Relaxed point defects in BaGeCu2S4 (P3121)

Each is one defect in a periodic cell, named by the atoms that it adds and removes. Nearby atoms may have rearranged, and its site needn't be the most stable one. Unless it was free, the lattice is the bulk crystal's, which may come from another functional.

P in place of one S atom (Ba9Cu18Ge9PS35, charge -1), loosely relaxed in r2SCAN:
72
Lattice="9.3439 5.3947 0 0 10.7894 0 0 0 15.4454" pbc="T T T"
Ba 4.449 7.698 0.035
Ba 7.587 13.124 0.016
Ba 1.378 2.391 0.057
S 1.351 7.92 0.788
S 7.587 7.942 0.802
S 4.536 13.308 0.831
Cu 0.774 5.747 1.4
Cu 6.965 5.777 1.384
Cu 3.815 11.183 1.399
S 4.945 5.888 2.543
S 7.995 11.302 2.529
Ge 3.928 3.846 2.594
P 1.729 4.139 2.637
Ge 0.915 9.214 2.569
Ge 7.129 9.236 2.577
S 4.899 9.512 2.602
S 1.761 11.283 2.55
S 8.035 14.902 2.616
Cu 0.874 2.328 3.707
Cu 4.03 7.636 3.766
Cu 7.116 13.047 3.763
S 1.818 8.167 4.334
S 7.992 8.154 4.34
S 4.932 13.559 4.33
Ba 0.423 5.394 5.138
Ba 6.653 5.385 5.129
Ba 3.549 10.803 5.123
S 1.769 2.588 5.942
S 4.899 8.003 5.963
S 8.02 13.402 5.958
Cu 3.968 3.102 6.487
Cu 0.863 8.502 6.516
Cu 7.092 8.501 6.524
Ge 0.898 1.554 7.718
S 4.877 4.876 7.745
S 1.781 6.672 7.705
S 8.012 6.668 7.698
Ge 4.007 6.944 7.723
S 1.77 10.273 7.745
S 4.891 12.071 7.702
Ge 7.12 12.344 7.719
S 7.984 10.274 7.766
Cu 0.701 5 8.917
Cu 6.93 4.996 8.914
Cu 3.816 10.389 8.918
S 1.364 2.856 9.495
S 4.482 8.244 9.495
S 7.592 13.641 9.494
Ba 4.448 3.075 10.297
Ba 1.339 8.469 10.293
Ba 7.569 8.466 10.301
S 6.173 5.637 11.106
S 3.058 11.032 11.108
S 9.287 11.036 11.095
Cu 1.527 1.914 11.674
Cu 4.64 7.302 11.676
Cu 7.755 12.698 11.675
S 2.685 3.621 12.839
S 5.788 9.002 12.849
S 8.912 14.406 12.834
Ge 1.306 5.395 12.859
Ge 7.545 5.397 12.866
S 2.666 7.182 12.895
S 8.906 7.181 12.908
Ge 4.428 10.789 12.87
S 5.78 12.581 12.897
Cu 4.655 3.485 14.11
Cu 1.551 8.898 14.061
Cu 7.782 8.896 14.059
S 6.206 5.141 14.637
S 3.082 10.536 14.638
S 9.292 10.553 14.611

P in place of one S atom (Ba9Cu18Ge9PS35, charge +1, atomic moments summing to 1.6 μB), loosely relaxed in r2SCAN:
72
Lattice="9.3439 5.3947 0 0 10.7894 0 0 0 15.4454" pbc="T T T"
Ba 4.458 7.703 -0.001
S 1.352 7.915 0.803
S 7.59 7.935 0.81
S 4.469 13.319 0.807
Cu 0.782 5.699 1.337
Cu 6.947 5.788 1.391
Cu 3.829 11.181 1.381
S 4.917 5.898 2.547
S 1.776 11.295 2.543
S 7.992 11.297 2.537
Ge 4.001 3.827 2.597
P 1.748 4.139 2.582
Ge 0.907 9.209 2.584
Ge 7.126 9.231 2.582
S 4.9 9.513 2.599
S 8.033 14.917 2.613
Cu 0.937 2.353 3.705
Cu 4.009 7.653 3.76
Cu 7.133 13.061 3.764
S 1.81 8.17 4.349
S 8.029 8.175 4.343
S 4.943 13.561 4.345
Ba 0.401 5.411 5.193
Ba 6.665 5.388 5.161
Ba 3.572 10.795 5.159
S 1.782 2.6 5.947
S 4.902 7.992 5.95
S 8.019 13.401 5.957
Cu 3.97 3.105 6.514
Cu 0.858 8.504 6.536
Cu 7.088 8.503 6.523
Ge 0.893 1.55 7.726
S 4.88 4.88 7.746
S 1.785 6.675 7.707
S 8.012 6.671 7.695
Ge 4.014 6.946 7.733
S 1.773 10.275 7.742
S 4.893 12.073 7.705
Ge 7.118 12.352 7.732
S 7.982 10.279 7.758
Cu 0.695 4.995 8.913
Cu 6.927 4.995 8.912
Cu 3.814 10.388 8.917
S 1.369 2.852 9.491
S 4.483 8.249 9.498
S 7.596 13.645 9.498
Ba 4.451 3.079 10.296
Ba 1.332 8.483 10.299
Ba 7.562 8.468 10.298
S 6.172 5.634 11.106
S 3.057 11.035 11.11
S 9.282 11.035 11.111
Cu 1.525 1.913 11.675
Cu 4.644 7.297 11.678
Cu 7.749 12.702 11.681
S 2.676 3.62 12.842
S 5.79 9.004 12.848
Ge 1.315 5.402 12.857
Ge 7.54 5.391 12.86
S 2.666 7.188 12.899
S 8.883 7.19 12.893
Ge 4.429 10.787 12.861
S 5.773 12.583 12.906
S 8.905 14.4 12.85
Cu 4.65 3.505 14.083
Cu 1.542 8.902 14.065
Cu 7.764 8.901 14.084
S 6.201 5.139 14.645
S 3.091 10.514 14.643
S 9.3 10.545 14.635
Ba 1.335 2.28 15.39
Ba 7.572 13.117 15.443

P in place of one S atom (Ba9Cu18Ge9PS35, atomic moments summing to 0.7 μB), loosely relaxed in r2SCAN:
72
Lattice="9.3439 5.3947 0 0 10.7894 0 0 0 15.4454" pbc="T T T"
Ba 4.468 7.707 0.013
Ba 7.573 13.127 0.007
S 1.352 7.929 0.802
S 7.602 7.935 0.808
S 4.493 13.308 0.805
Cu 0.802 5.709 1.334
Cu 6.963 5.78 1.385
Cu 3.836 11.173 1.382
S 4.931 5.888 2.544
S 1.784 11.297 2.543
S 7.998 11.293 2.536
Ge 4.002 3.827 2.58
P 1.757 4.155 2.594
Ge 0.907 9.219 2.591
Ge 7.135 9.228 2.583
S 4.909 9.512 2.602
S 8.033 14.913 2.614
Cu 0.96 2.368 3.71
Cu 4.031 7.645 3.768
Cu 7.134 13.05 3.769
S 1.817 8.162 4.339
S 8.03 8.166 4.342
S 4.939 13.55 4.333
Ba 0.4 5.403 5.19
Ba 6.656 5.383 5.151
Ba 3.571 10.788 5.151
S 1.78 2.592 5.958
S 4.904 7.993 5.957
S 8.021 13.395 5.961
Cu 3.974 3.102 6.504
Cu 0.863 8.497 6.526
Cu 7.094 8.499 6.524
Ge 0.892 1.542 7.729
S 4.88 4.874 7.749
S 1.783 6.667 7.709
S 8.009 6.666 7.699
Ge 4.01 6.94 7.727
S 1.771 10.268 7.745
S 4.892 12.067 7.703
Ge 7.117 12.345 7.729
S 7.983 10.275 7.766
Cu 0.698 4.992 8.92
Cu 6.931 4.992 8.917
Cu 3.815 10.387 8.921
S 1.368 2.849 9.494
S 4.482 8.243 9.496
S 7.599 13.641 9.497
Ba 4.455 3.07 10.294
Ba 1.337 8.473 10.296
Ba 7.566 8.461 10.298
S 6.173 5.631 11.108
S 3.061 11.029 11.113
S 9.287 11.028 11.109
Cu 1.53 1.91 11.673
Cu 4.646 7.298 11.675
Cu 7.757 12.695 11.676
S 2.682 3.619 12.84
S 5.797 9.003 12.845
S 8.91 14.402 12.841
Ge 1.322 5.401 12.856
Ge 7.543 5.393 12.863
S 2.674 7.185 12.9
S 8.894 7.187 12.895
Ge 4.435 10.786 12.865
S 5.782 12.579 12.901
Cu 4.658 3.49 14.087
Cu 1.548 8.894 14.062
Cu 7.774 8.895 14.08
S 6.205 5.141 14.639
S 3.091 10.515 14.638
S 9.305 10.552 14.628
Ba 1.358 2.297 15.405
